Relaxed structures: AgAl with Ni on 1 of 10 Ag sites

The cell and atoms relaxed within their starting symmetry. The learned potential PET-MAD chose the sites of any additives.

The crystal (Ag9Al10Ni), relaxed in r2SCAN:
20
Lattice="5.0331 0.006 -0.0027 2.5256 7.2627 0.007 1.6766 2.9163 8.8546" pbc="T T T"
Al 0.823 1.468 1.116
Al 3.338 2.898 1.116
Al 5.861 4.413 1.171
Al 3.435 5.813 1.175
Al 5.868 7.215 1.175
Ni 5.051 5.814 3.018
Ag 2.513 1.405 3.261
Ag 5.03 2.962 3.261
Ag 2.519 4.387 3.266
Ag 7.563 7.243 3.265
Ag 1.688 2.907 5.62
Ag 4.202 4.406 5.558
Ag 6.665 5.824 5.557
Ag 4.207 7.243 5.569
Ag 6.732 8.734 5.619
Al 3.368 2.933 7.767
Al 5.852 4.363 7.765
Al 3.333 5.835 7.755
Al 5.877 7.268 7.767
Al 8.426 8.722 7.788
